Relaxed surfaces of Sc2S3 (C2/m)

Miller indices refer to the conventional cell with roughly a = 16.1 Å, b = 3.7 Å, c = 11.1 Å, beta = 103.3°. A slab's termination, or an adsorbate's site, needn't be the most stable one. Unless it was free, the lattice is the bulk crystal's, which may come from another functional.

A (20-1) slab (18 S and 12 Sc atoms), relaxed in r2SCAN:
30
Lattice="3.7325 0 0 1.8663 12.2269 0 0 0 28.229" pbc="T T F"
S 3.733 4.887 7.503
S 1.866 1.58 8.141
Sc 1.866 5.995 8.696
S 1.866 10.564 8.948
Sc 3.733 2.857 9.056
S 3.733 7.459 9.796
Sc 3.733 11.882 9.877
S 1.866 4.364 10.584
Sc 1.866 9.131 11.04
S 3.733 1.317 11.192
Sc 3.733 5.978 11.951
S 3.733 10.455 11.963
Sc 1.866 2.518 12.503
S 1.866 7.251 12.845
S 3.733 3.945 13.579
S 1.866 1.181 14.65
S 1.866 10.101 15.384
Sc 3.733 2.608 15.726
S 3.733 6.898 16.266
Sc 3.733 11.374 16.278
S 1.866 3.808 17.037
Sc 1.866 8.222 17.189
S 3.733 0.761 17.645
Sc 3.733 5.471 18.352
S 3.733 9.893 18.433
Sc 1.866 2.269 19.173
S 1.866 6.789 19.281
Sc 1.866 11.358 19.533
S 3.733 3.546 20.088
S 1.866 0.238 20.726

A (311) slab (36 S and 24 Sc atoms), relaxed in r2SCAN:
60
Lattice="9.7901 0 0 -0.0194 11.8787 0 0 0 27.1646" pbc="T T F"
S 4.991 10.276 7.337
S 6.68 2.245 7.866
Sc 6.385 8.66 8.674
S 9.191 4.751 8.802
Sc 3.12 9.378 8.779
Sc 5.742 0.385 8.96
S 5.632 6.374 8.984
S 2.191 7.161 9.461
Sc 8.314 2.475 9.616
S 8.543 8.226 9.588
S 1.59 10.614 10.122
S 7.693 0.143 10.422
Sc 1.254 4.802 10.375
Sc 7.683 5.983 10.375
S 4.922 9.406 10.477
S 4.316 1.146 10.823
Sc 4.228 7.063 11.035
S 0.68 2.547 11.126
Sc 0.65 8.543 11.213
S 7.056 3.591 11.554
S 3.405 4.857 11.928
Sc 3.436 10.968 11.931
S 9.76 5.994 12.191
Sc 6.351 1.022 12.372
S 6.344 6.864 12.451
S 2.695 8.329 12.831
Sc 9.19 3.324 13.077
S 9.125 9.419 13.134
Sc 5.518 4.635 13.335
S 5.517 10.798 13.367
Sc 2.118 6.067 13.83
S 2.1 11.783 13.798
S 8.301 1.283 14.031
Sc 8.237 7.378 14.088
S 4.942 2.374 14.333
S 1.292 3.838 14.714
Sc 1.286 9.681 14.793
S 7.666 4.708 14.974
S 4.231 5.846 15.237
Sc 4.181 11.613 15.233
S 0.58 7.111 15.61
Sc 6.986 2.159 15.952
S 6.956 8.155 16.039
Sc 3.408 3.64 16.13
S 3.321 9.556 16.341
S 2.714 1.296 16.688
S 9.733 10.56 16.743
Sc 9.744 4.72 16.789
Sc 6.382 5.9 16.79
S 6.046 0.089 17.043
Sc 9.112 8.227 17.548
S 8.883 2.476 17.576
S 5.445 3.542 17.704
S 2.004 4.329 18.181
Sc 1.894 10.318 18.205
Sc 4.516 1.324 18.386
S 8.235 5.951 18.363
Sc 1.251 2.042 18.491
S 0.956 8.457 19.299
S 2.645 0.426 19.827

A (100) slab (18 S and 12 Sc atoms), relaxed in r2SCAN with the first 10 atoms held:
30
Lattice="3.7325 0 0 0 11.2771 0 0 0 28.0367" pbc="T T F"
Sc 1.866 1.679 12.67
S 0 3.769 12.723
S 0 7.421 12.691
S 0 0.117 12.756
Sc 1.866 5.859 12.776
S 1.866 1.876 15.26
S 1.866 5.418 15.334
Sc 0 11.039 15.314
Sc 0 3.655 15.401
S 1.866 9.439 15.425
S 0 0.048 7.228
S 0 3.495 7.505
S 0 7.829 7.584
Sc 1.866 1.812 7.689
Sc 1.866 9.454 7.753
Sc 0 3.875 9.951
S 1.866 2.112 10.138
Sc 0 7.727 10.134
S 1.866 5.685 10.159
S 1.866 9.372 10.172
S 0 11.249 17.847
S 0 3.93 17.923
Sc 1.866 5.693 17.868
S 0 7.524 17.888
Sc 1.866 9.656 17.95
Sc 0 7.606 20.365
Sc 0 3.582 20.479
S 1.866 5.704 20.485
S 1.866 9.198 20.52
S 1.866 2.274 21.122

A (001) slab (9 S and 6 Sc atoms), relaxed in r2SCAN:
15
Lattice="3.7325 0 0 -1.8663 8.0312 0 0 0 27.0638" pbc="T T F"
S 1.867 4.883 7.62
Sc 0 5.208 9.021
S 0 7.583 9.968
S 1.867 4.672 11.122
Sc 1.866 7.254 11.511
S -0.002 1.617 12.505
Sc 0.001 4.14 12.811
S 0 6.718 13.532
Sc 1.865 1.265 14.252
S 1.869 3.788 14.559
Sc 1.867 6.182 15.553
S -0.001 0.733 15.942
S 0 5.854 17.096
Sc 1.866 0.198 18.043
S 0 0.522 19.444

A (11-2) slab (36 S and 24 Sc atoms), relaxed in r2SCAN:
60
Lattice="8.2452 0 0 3.9979 12.8398 0 0 0 26.925" pbc="T T F"
S 2.078 2.536 7.154
S 6.238 4.692 7.169
Sc 4.045 3.806 7.689
S 8.104 8.012 8.078
S 3.306 6.173 8.216
Sc 5.877 6.65 8.418
Sc 10.45 8.251 8.893
S 4.819 9.263 8.888
Sc 7.302 10.072 9.14
S 9.828 10.717 9.299
Sc 1.659 2.284 9.479
Sc 3.973 11.663 9.525
S 6.391 12.418 9.492
S 7.52 1.128 9.752
S 4.042 2.994 9.995
S 9.153 4.51 10.443
Sc 3.316 5.214 10.78
S 5.698 6.277 10.852
S 10.674 7.876 11.324
Sc 4.962 8.462 11.542
S 7.286 9.655 11.569
Sc 9.741 10.218 11.868
S 4.008 11.145 11.981
Sc 6.551 12.124 12.029
Sc 7.315 0.975 12.196
S 9.002 12.619 12.379
S 1.557 1.56 12.561
S 6.616 3.156 12.948
Sc 8.967 4.252 12.871
S 3.13 4.86 13.23
S 8.292 6.484 13.695
S 4.806 8.188 13.977
Sc 2.454 7.092 14.054
S 9.864 9.784 14.364
S 6.417 11.564 14.546
Sc 4.106 10.369 14.729
S 7.414 0.199 14.944
Sc 8.868 12.06 14.896
Sc 1.681 1.126 15.057
S 4.136 1.689 15.356
Sc 6.459 2.882 15.383
S 8.992 3.467 15.601
S 5.723 5.066 16.073
Sc 8.105 6.13 16.145
S 2.268 6.834 16.482
S 7.38 8.349 16.93
S 3.902 10.216 17.173
Sc 9.763 9.06 17.446
S 9.028 11.766 17.433
Sc 11.446 12.521 17.4
S 1.594 0.627 17.626
Sc 4.119 1.272 17.785
S 6.603 2.081 18.037
Sc 0.971 3.093 18.032
Sc 5.544 4.693 18.507
S 8.115 5.171 18.709
S 3.317 3.332 18.847
Sc 7.376 7.537 19.236
S 5.183 6.652 19.756
S 9.344 8.807 19.771

A (11-3) slab (36 S and 24 Sc atoms), relaxed in r2SCAN:
60
Lattice="8.2452 0 0 3.1531 15.0542 0 0 0 23.1903" pbc="T T F"
S 6.287 5.124 7.091
S 4.776 1.573 7.232
S 8.081 8.582 7.212
S 1.762 3.232 7.512
Sc 2.565 0.934 7.611
S 3.314 14.793 7.572
Sc 4.263 3.924 7.728
S 3.305 6.773 7.73
S 4.818 10.005 7.747
S 6.391 13.212 7.658
Sc 5.824 7.285 7.834
Sc 7.297 10.81 7.813
S 9.835 11.473 7.837
Sc 3.971 12.467 7.869
Sc 2.203 8.915 7.963
Sc 1.517 3.536 9.941
Sc 8.114 0.113 9.982
S 2.392 0.747 10.211
S 7.441 2.408 10.243
S 3.959 4.068 10.187
Sc 6.555 13.421 10.202
S 9.118 5.859 10.282
S 5.701 7.492 10.297
S 7.292 10.941 10.283
Sc 3.34 6.437 10.406
S 2.446 9.166 10.432
Sc 9.748 11.538 10.411
S 4.004 12.503 10.374
S 8.995 14.007 10.422
Sc 4.966 9.763 10.501
Sc 7.301 2.69 12.689
Sc 2.519 0.915 12.78
S 1.575 3.286 12.758
Sc 8.927 6.015 12.785
S 6.424 13.5 12.768
S 3.17 15.004 12.816
S 4.974 1.512 12.908
S 6.565 4.961 12.893
S 3.148 6.594 12.909
S 4.826 10.045 12.948
S 8.307 8.385 13.003
S 9.874 11.705 12.979
Sc 8.865 14.086 12.988
Sc 2.504 8.917 13.25
Sc 4.153 12.339 13.208
Sc 1.818 3.538 15.228
Sc 3.203 15.04 15.322
S 2.431 0.98 15.354
Sc 4.969 1.643 15.377
S 7.448 2.448 15.443
Sc 6.442 5.168 15.357
S 8.961 5.679 15.461
Sc 8.003 8.529 15.462
S 9.028 14.295 15.532
Sc 9.701 11.519 15.58
S 3.86 12.714 15.618
S 2.259 9.22 15.678
S 4.185 3.871 15.978
S 7.491 10.88 15.959
S 5.979 7.328 16.1

A (113) slab (45 S and 30 Sc atoms), relaxed in r2SCAN with the first 27 atoms held:
75
Lattice="8.2452 0 0 -0.0231 15.8921 0 0 0 28.1755" pbc="T T F"
Sc 1.599 0.114 11.747
S 1.631 7.987 11.684
S 4.075 15.87 12.445
S 4.256 5.244 12.468
Sc 4.092 2.793 12.619
S 4.103 10.726 12.613
Sc 4.19 13.292 12.557
Sc 6.688 5.101 13.137
S 6.654 13.059 13.143
Sc 6.567 10.493 13.199
S 6.523 2.65 13.288
S 6.682 7.916 13.31
Sc 0.935 7.779 14.009
S 0.833 10.577 14.132
S 0.881 15.799 14.071
S 0.786 5.356 14.193
Sc 0.731 13.375 14.256
S 3.412 2.612 14.977
S 3.23 13.239 14.954
Sc 3.247 0.162 15.128
S 3.258 8.095 15.122
Sc 3.345 10.661 15.066
Sc 5.843 2.469 15.646
Sc 5.722 7.862 15.708
S 5.809 10.428 15.651
S 5.679 0.019 15.797
S 5.837 5.284 15.819
S 6.227 10.549 7.074
Sc 6.072 8.302 7.606
S 0.111 8.061 8.256
S 0.169 13.151 8.341
Sc 0.059 10.63 8.385
S 3.145 4.749 8.453
S 2.745 15.847 9.128
S 2.507 10.76 9.153
Sc 2.814 2.565 9.323
Sc 2.442 13.25 9.255
S 5.141 7.787 9.748
S 5.117 2.529 10.127
Sc 4.894 5.259 10.103
S 4.921 13.35 10.081
Sc 5.109 0.056 10.222
Sc 7.54 7.693 10.619
Sc 7.374 13.285 10.633
S 7.517 15.715 10.639
S 7.37 5.272 10.74
S 7.534 10.55 10.809
S 1.767 2.553 11.511
Sc 1.806 10.402 11.505
S 1.68 13.213 11.672
Sc 0.062 5.083 16.512
S -0.001 7.955 16.613
S 0.118 13.219 16.643
S 8.125 2.637 16.845
Sc 8.121 10.782 16.87
S 2.406 10.641 17.423
S 2.424 5.483 17.48
Sc 2.581 13.294 17.477
S 2.583 15.808 17.582
Sc 2.518 8.085 17.657
S 4.828 2.87 17.965
S 4.987 7.858 18.208
Sc 4.972 15.561 18.162
Sc 4.867 5.32 18.261
S 4.678 13.251 18.588
Sc 7.453 8.088 19.021
Sc 7.245 2.7 19.113
S 7.353 5.302 19.106
S 7.368 10.417 19.099
Sc 1.645 5.263 19.815
S 1.501 7.754 19.96
Sc 3.711 2.473 20.064
S 5.723 0.969 20.325
S 1.237 2.772 20.293
S 4 4.848 20.617

A (401) slab (36 S and 24 Sc atoms), relaxed in r2SCAN:
60
Lattice="3.7325 0 0 -1.8663 25.6426 0 0 0 28.1061" pbc="T T F"
S 0 14.996 7.347
S 1.866 24.94 7.492
S 1.866 5.3 7.738
S 1.866 21.569 8.208
Sc 0 23.389 8.184
Sc 1.866 13.915 8.328
Sc 0 4.228 8.729
S 0 11.898 8.965
Sc 0 19.918 9.224
S 1.866 2.163 9.34
S 1.866 18.33 9.605
Sc 0 0.405 9.699
Sc 1.866 10.112 9.65
S 0 8.558 10.012
S 0 24.41 10.439
S 1.866 14.378 10.863
S 0 4.646 11.229
Sc 0 12.716 11.45
S 0 20.646 11.541
Sc 1.866 3.154 11.749
S 1.866 10.968 11.988
Sc 1.866 19.083 12.033
S 0 1.176 12.366
Sc 0 8.934 12.59
S 0 17.145 12.71
Sc 0 24.84 12.97
S 1.866 7.447 13.167
Sc 1.866 15.405 13.188
S 1.866 23.381 13.557
S 0 13.761 13.785
S 1.866 3.561 14.321
S 1.866 19.584 14.549
Sc 0 1.917 14.919
S 0 9.875 14.94
Sc 0 18.125 15.136
S 1.866 0.177 15.396
Sc 1.866 8.388 15.517
S 1.866 16.147 15.74
S 0 6.354 16.118
Sc 1.866 23.882 16.073
Sc 0 14.168 16.357
S 0 22.319 16.565
Sc 1.866 4.606 16.656
S 1.866 12.676 16.877
S 0 2.944 17.243
S 0 18.555 17.667
S 1.866 8.764 18.094
Sc 1.866 16.918 18.407
Sc 0 7.211 18.456
S 1.866 24.635 18.501
S 0 15.159 18.766
Sc 0 23.047 18.882
S 1.866 5.424 19.141
Sc 1.866 13.095 19.377
Sc 0 3.407 19.778
Sc 0 19.576 19.922
S 1.866 21.396 19.898
S 0 12.023 20.368
S 1.866 18.025 20.614
S 1.866 2.326 20.759
